Relaxed crystal structures

HeZr10Si6 (P-62m), no spin, relaxed in r2SCAN:
{"group": "P-62m", "cell": {"a": 8.022, "c": 5.62}, "sites": [["Zr", "4h", "1/3", "2/3", 0.2504], ["Zr", "3f", 0.2657, 0, 0], ["Zr", "3g", 0.7438, 0, 0.5], ["Si", "3f", 0.6153, 0, 0], ["Si", "3g", 0.3879, 0, 0.5], ["He", "1a", 0, 0, 0]]}

Y3Nb2Si3 (P63/mcm), relaxed in r2SCAN:
{"group": "P6_3/mcm", "cell": {"a": 8.192, "c": 5.607}, "sites": [["Nb", "4d", "1/3", "2/3", 0], ["Y", "6g", 0.2523, 0, 0.25], ["Si", "6g", 0.5973, 0, 0.25]]}

Ce3Nb2Si3 (P63/mcm), relaxed in r2SCAN:
{"group": "P6_3/mcm", "cell": {"a": 8.277, "c": 5.495}, "sites": [["Nb", "4d", "1/3", "2/3", 0], ["Ce", "6g", 0.2442, 0, 0.25], ["Si", "6g", 0.5906, 0, 0.25]]}

Zr3Ta2Sn3 (P63/mcm), relaxed in r2SCAN:
{"group": "P6_3/mcm", "cell": {"a": 8.359, "c": 5.609}, "sites": [["Ta", "4d", "1/3", "2/3", 0], ["Zr", "6g", 0.2487, 0, 0.25], ["Sn", "6g", 0.6047, 0, 0.25]]}
